Relaxed point defects in Cu2SnZnS4 (I-4)

Each is one defect in a periodic cell, named by the atoms that it adds and removes. Nearby atoms may have rearranged, and its site needn't be the most stable one. Unless it was free, the lattice is the bulk crystal's, which may come from another functional.

One S vacancy (Cu16S31Sn8Zn8), relaxed in r2SCAN:
63
Lattice="-10.8277 0 0 5.4138 5.4138 10.8218 0 21.6554 21.6436" pbc="T T T"
Cu -10.541 0.315 0.314
S -6.676 1.284 1.408
S -1.328 1.319 1.437
Cu -5.408 2.687 2.714
Cu -0.007 2.71 2.721
S -6.816 3.977 4.002
S -1.425 3.996 4
Cu -8.111 2.71 5.408
Cu -2.706 2.713 5.413
S 1.414 4 6.802
S -3.966 4.053 6.829
S -6.804 6.822 6.822
Cu -8.43 5.719 7.835
Cu -2.662 5.423 8.143
Zn -5.401 8.15 8.148
S -4.079 6.703 9.426
S 1.272 6.698 9.469
Sn -8.125 8.153 10.825
Sn -2.673 8.135 10.853
Cu -5.468 10.837 10.876
S -4.148 9.511 12.224
S 1.262 9.514 12.232
S -1.287 12.131 12.223
Zn -2.731 10.836 13.526
Zn -8.115 10.89 13.46
Cu -5.468 13.494 13.527
S -4.026 12.261 14.847
S 1.398 12.262 14.844
S -6.81 14.81 14.84
S -1.389 14.769 14.815
Sn -0.004 10.823 16.205
Sn 5.392 10.823 16.217
Cu -8.121 13.543 16.237
Cu -2.709 13.528 16.242
Sn -5.43 16.235 16.248
Sn -0.007 16.206 16.202
S 3.984 12.231 17.632
S -3.975 14.858 17.641
S 1.434 14.855 17.639
S -1.437 17.619 17.628
S -6.839 17.652 17.646
Zn -10.589 18.705 18.72
Zn -5.42 13.556 18.94
Cu 2.717 16.244 18.953
Cu -2.741 16.279 18.988
Zn -5.37 18.885 19.004
S -1.312 14.981 20.248
S 4.118 14.986 20.268
S 1.317 17.493 20.304
S -4.039 17.584 20.323
Sn -2.365 19.248 21.327
Cu -5.365 16.291 21.652
Sn -8.091 18.974 21.655
Cu -5.38 21.587 21.706
S -1.331 17.605 22.997
S -4.056 20.257 22.984
S 1.264 20.319 23.077
Cu -5.366 18.927 24.294
Zn -2.777 21.585 24.33
Zn 2.711 21.652 24.373
S -4.014 23.075 25.671
S 1.392 23.08 25.676
S -1.287 25.795 31.071
